Relaxed structures: Sc2ZrO

Films of Sc2ZrO with (100) faces were cut to different thicknesses. Each has the bulk's composition, and bare surfaces. Indices refer to the conventional cell of the ordered crystal (Cmmm). The in-plane lattice was held at the bulk's, and all atoms relaxed.

Sc2ZrO (Cmmm), relaxed in r2SCAN+D3(BJ)-ATM:
{"group": "Cmmm", "cell": {"a": 4.822, "b": 9.083, "c": 3.178}, "sites": [["O", "2d", 0, 0, 0.5], ["Sc", "4i", 0, 0.1612, 0], ["Zr", "2c", 0, 0.5, 0.5]]}

The (100) surface of Sc2ZrO (Cmmm), 4.8 Å film, relaxed in r2SCAN:
8
Lattice="3.1896 0 0 0 9.1143 0 0 0 15.3847" pbc="T T F"
O 1.595 4.557 6.296
Sc 0 3.067 6.463
Sc 0 6.047 6.463
Zr 1.595 0 6.693
Zr 1.595 4.557 8.691
Sc 0 1.49 8.922
Sc 0 7.624 8.922
O 1.595 0 9.089

The (100) surface of Sc2ZrO (Cmmm), 4.8 Å film, relaxed in PBEsol:
8
Lattice="3.1573 0 0 0 9.0357 0 0 0 15.3847" pbc="T T F"
O 1.579 4.518 6.28
Sc 0 3.038 6.452
Sc 0 5.998 6.452
Zr 1.579 0 6.752
Zr 1.579 4.518 8.633
Sc 0 1.48 8.932
Sc 0 7.555 8.932
O 1.579 0 9.104

The (100) surface of Sc2ZrO (Cmmm), 4.8 Å film, relaxed in r2SCAN+D3(BJ)-ATM:
8
Lattice="3.1769 0 0 0 9.0802 0 0 0 15.3847" pbc="T T F"
O 1.588 4.54 6.293
Sc 0 3.051 6.46
Sc 0 6.03 6.46
Zr 1.588 0 6.691
Zr 1.588 4.54 8.694
Sc 0 1.49 8.924
Sc 0 7.591 8.924
O 1.588 0 9.091

The (100) surface of Sc2ZrO (Cmmm), 7.2 Å film, relaxed in r2SCAN:
12
Lattice="3.1896 0 0 0 9.1143 0 0 0 17.7694" pbc="T T F"
O 1.595 4.557 6.361
Sc 0 3.072 6.488
Sc 0 6.042 6.488
Zr 1.595 0 6.58
O 1.595 0 8.885
Sc 0 1.463 8.885
Zr 1.595 4.557 8.885
Sc 0 7.651 8.885
Zr 1.595 0 11.19
Sc 0 3.072 11.281
Sc 0 6.042 11.281
O 1.595 4.557 11.408

The (100) surface of Sc2ZrO (Cmmm), 7.2 Å film, relaxed in PBEsol:
12
Lattice="3.1573 0 0 0 9.0357 0 0 0 17.7694" pbc="T T F"
O 1.579 4.518 6.394
Sc 0 3.046 6.508
Sc 0 5.989 6.508
Zr 1.579 0 6.623
O 1.579 0 8.885
Sc 0 1.457 8.885
Zr 1.579 4.518 8.885
Sc 0 7.579 8.885
Zr 1.579 0 11.146
Sc 0 3.046 11.261
Sc 0 5.989 11.261
O 1.579 4.518 11.376

The (100) surface of Sc2ZrO (Cmmm), 7.2 Å film, relaxed in r2SCAN+D3(BJ)-ATM:
12
Lattice="3.1769 0 0 0 9.0802 0 0 0 17.7694" pbc="T T F"
O 1.588 4.54 6.363
Sc 0 3.055 6.49
Sc 0 6.025 6.49
Zr 1.588 0 6.579
O 1.588 0 8.885
Sc 0 1.461 8.885
Zr 1.588 4.54 8.885
Sc 0 7.619 8.885
Zr 1.588 0 11.19
Sc 0 3.055 11.279
Sc 0 6.025 11.279
O 1.588 4.54 11.406

The (100) surface of Sc2ZrO (Cmmm), 9.5 Å film, relaxed in r2SCAN:
16
Lattice="3.1896 0 0 0 9.1143 0 0 0 20.154" pbc="T T F"
O 1.595 4.557 6.311
Sc 0 3.077 6.45
Sc 0 6.037 6.45
Zr 1.595 0 6.596
Zr 1.595 4.557 8.817
O 1.595 0 8.935
Sc 0 1.464 8.884
Sc 0 7.65 8.884
O 1.595 4.557 11.219
Zr 1.595 0 11.337
Sc 0 3.093 11.27
Sc 0 6.021 11.27
Zr 1.595 4.557 13.558
Sc 0 1.48 13.704
Sc 0 7.635 13.704
O 1.595 0 13.843

The (100) surface of Sc2ZrO (Cmmm), 9.5 Å film, relaxed in PBEsol:
16
Lattice="3.1573 0 0 0 9.0357 0 0 0 20.154" pbc="T T F"
O 1.579 4.518 6.362
Sc 0 3.05 6.49
Sc 0 5.986 6.49
Zr 1.579 0 6.669
Zr 1.579 4.518 8.832
Sc 0 1.455 8.901
Sc 0 7.58 8.901
O 1.579 0 8.965
O 1.579 4.518 11.189
Zr 1.579 0 11.322
Sc 0 3.062 11.253
Sc 0 5.973 11.253
Zr 1.579 4.518 13.485
Sc 0 1.468 13.665
Sc 0 7.568 13.665
O 1.579 0 13.792

The (100) surface of Sc2ZrO (Cmmm), 9.5 Å film, relaxed in r2SCAN+D3(BJ)-ATM:
16
Lattice="3.1769 0 0 0 9.0802 0 0 0 20.154" pbc="T T F"
O 1.588 4.54 6.318
Sc 0 3.06 6.456
Sc 0 6.02 6.456
Zr 1.588 0 6.601
Zr 1.588 4.54 8.82
O 1.588 0 8.94
Sc 0 1.462 8.888
Sc 0 7.618 8.888
O 1.588 4.54 11.214
Zr 1.588 0 11.334
Sc 0 3.078 11.266
Sc 0 6.002 11.266
Zr 1.588 4.54 13.554
Sc 0 1.48 13.698
Sc 0 7.6 13.698
O 1.588 0 13.836
